Relaxed structures from a DFT study of atomic F adsorbed on amorphous Al2O3 with 7.2 F per nm²

They can include metastable forms and reference structures, such as a clean host or a free molecule. Learned potentials proposed many of the starting structures, and made any amorphous part.

A slab (Al36F9H6O53, net moment 1 μB), relaxed in r2SCAN+rVV10 with the first 52 atoms held:
104
Lattice="10.3634 0 0 -0.0736 10.699 0 0 0 28" pbc="T T F"
H 0.559 4.656 5
H 9.607 0.713 5.199
H 5.632 10.403 5.731
O 0.467 5.129 5.829
O 9.748 10.666 5.761
H 9.216 6.821 6.071
O 5.081 10.394 6.52
H 5.85 3.325 6.611
H 1.074 0.032 6.696
O 8.667 6.339 6.703
O 9.895 2.857 6.856
O 7.309 9.059 6.923
O 7.394 1.112 7.008
O 5.21 2.731 7.013
O 2.407 3.369 7.13
Al 9.449 4.684 7.081
Al 1.776 5.05 7.104
O 2.843 6.349 7.106
Al 8.641 10.293 7.097
O 1.708 0.529 7.281
Al 1.059 2.227 7.485
Al 5.694 1.061 7.626
O 7.882 4.029 7.639
O 9.609 8.793 7.656
Al 8.473 2.212 7.85
Al 5.698 9.097 7.78
Al 8.071 7.673 7.858
O 3.776 9.044 8.201
Al 3.864 3.176 8.336
O 0.419 4.942 8.326
O 9.387 0.712 8.424
Al 3.141 7.388 8.432
O 4.031 1.361 8.509
O 6.329 7.542 8.528
Al 2.936 10.63 8.5
O 5.972 10.427 8.972
Al 6.879 4.149 9.114
O 0.801 2.328 9.245
O 5.134 4.168 9.174
Al 10.305 8.272 9.16
O 1.593 7.613 9.329
O 9.011 7.104 9.36
O 7.605 2.534 9.503
O 2.728 4.054 9.619
Al 0.226 0.58 9.739
O 4.096 6.629 9.674
Al 0.954 4.024 9.782
O 1.936 10.629 9.955
O 7.274 5.504 10.122
Al 5.875 6.843 10.183
O 9.971 9.604 10.252
Al 4.009 4.947 10.604
Al 8.883 5.929 10.682
Al 5.881 10.127 10.694
O 10.045 4.577 10.871
Al 8.123 1.838 11.044
Al 1.972 7.278 11.031
O 9.797 1.242 11.238
O 6.373 8.429 11.21
O 6.97 0.607 11.518
O 2.38 5.682 11.475
O 5.264 5.849 11.601
O 0.294 7.425 11.656
Al 2.597 10.407 11.72
O 4.458 10.582 11.702
Al 10.054 9.114 11.901
O 2.794 8.5 12.015
O 8.077 3.218 12.124
O 3.647 3.875 12.084
O 2.287 1.378 12.406
O 8.653 5.868 12.526
O 5.314 2.553 12.6
O 0.887 10.135 12.589
Al 9.594 4.228 12.67
Al 0.446 1.15 12.761
F 0.447 2.958 12.896
Al 7.084 8.508 12.941
Al 5.745 0.655 13.038
O 8.859 8.472 12.976
Al 3.565 2.367 13.089
Al 2.351 4.991 13.137
Al 5.209 5.971 13.318
Al 6.846 3.177 13.416
O 0.614 5.327 13.433
Al 10.06 6.896 13.357
Al 2.83 7.953 13.715
O 6.635 9.982 13.728
O 3.504 6.288 13.816
O 6.535 7.073 13.793
F 4.232 1.014 14.088
O 9.542 1.158 14.072
O 6.208 4.694 14.051
Al 7.72 5.685 14.136
O 6.849 1.632 14.193
F 2.729 3.531 14.22
F 1.127 7.772 14.17
O 8.628 4.003 14.366
Al 7.975 0.332 14.726
F 3.626 9.035 14.65
F 9.033 6.622 14.871
Al 9.42 2.596 15.183
F 8.369 9.796 15.731
F 0.473 3.041 15.886
F 8.342 1.713 16.184

A slab (Al36F9H6O53, net moment 1 μB), relaxed in r2SCAN+rVV10 with the first 52 atoms held:
104
Lattice="10.3634 0 0 -0.0736 10.699 0 0 0 28" pbc="T T F"
H 0.559 4.656 5
H 9.607 0.713 5.199
H 5.632 10.403 5.731
O 0.467 5.129 5.829
O 9.748 10.666 5.761
H 9.216 6.821 6.071
O 5.081 10.394 6.52
H 5.85 3.325 6.611
H 1.074 0.032 6.696
O 8.667 6.339 6.703
O 9.895 2.857 6.856
O 7.309 9.059 6.923
O 7.394 1.112 7.008
O 5.21 2.731 7.013
O 2.407 3.369 7.13
Al 9.449 4.684 7.081
Al 1.776 5.05 7.104
O 2.843 6.349 7.106
Al 8.641 10.293 7.097
O 1.708 0.529 7.281
Al 1.059 2.227 7.485
Al 5.694 1.061 7.626
O 7.882 4.029 7.639
O 9.609 8.793 7.656
Al 8.473 2.212 7.85
Al 5.698 9.097 7.78
Al 8.071 7.673 7.858
O 3.776 9.044 8.201
Al 3.864 3.176 8.336
O 0.419 4.942 8.326
O 9.387 0.712 8.424
Al 3.141 7.388 8.432
O 4.031 1.361 8.509
O 6.329 7.542 8.528
Al 2.936 10.63 8.5
O 5.972 10.427 8.972
Al 6.879 4.149 9.114
O 0.801 2.328 9.245
O 5.134 4.168 9.174
Al 10.305 8.272 9.16
O 1.593 7.613 9.329
O 9.011 7.104 9.36
O 7.605 2.534 9.503
O 2.728 4.054 9.619
Al 0.226 0.58 9.739
O 4.096 6.629 9.674
Al 0.954 4.024 9.782
O 1.936 10.629 9.955
O 7.274 5.504 10.122
Al 5.875 6.843 10.183
O 9.971 9.604 10.252
Al 4.009 4.947 10.604
Al 8.874 5.947 10.705
Al 5.942 10.085 10.68
O 10.081 4.643 10.878
Al 8.174 1.833 11.044
Al 1.975 7.276 11.051
O 9.843 1.262 11.239
O 6.354 8.354 11.174
O 7.078 0.516 11.514
O 2.468 5.658 11.511
O 4.498 10.573 11.642
O 5.211 5.707 11.652
O 0.305 7.497 11.689
Al 2.607 10.425 11.684
Al 10.052 9.209 11.926
O 2.81 8.54 11.977
O 8.114 3.246 12.098
O 2.398 1.443 12.323
O 5.313 2.487 12.296
O 8.622 5.945 12.514
O 0.955 10.204 12.542
Al 9.608 4.277 12.718
Al 0.551 1.255 12.763
F 0.56 3.08 12.765
Al 5.783 0.75 12.928
Al 7.013 8.395 12.906
O 8.769 8.587 12.932
Al 3.688 2.379 13.03
Al 6.728 3.176 13.188
Al 2.266 5.266 13.242
Al 9.959 6.986 13.347
Al 5.082 5.877 13.397
O 3.346 3.977 13.488
O 0.564 5.462 13.5
O 5.98 9.74 13.489
Al 2.742 8.182 13.732
O 6.446 7.015 13.832
O 3.448 6.559 13.865
O 6.965 1.631 14.025
O 6.182 4.611 14.007
F 4.35 1.142 14.091
O 9.863 1.182 14.123
F 1.033 7.912 14.154
O 8.75 4.183 14.337
Al 7.631 5.688 14.332
F 3.289 9.418 14.65
F 8.972 6.804 14.846
Al 8.372 1.01 14.882
F 7.856 10.219 15.477
Al 8.864 3.929 16.042
F 8.371 2.26 16.236
F 7.605 5.142 16.226
F 10.175 4.197 16.977
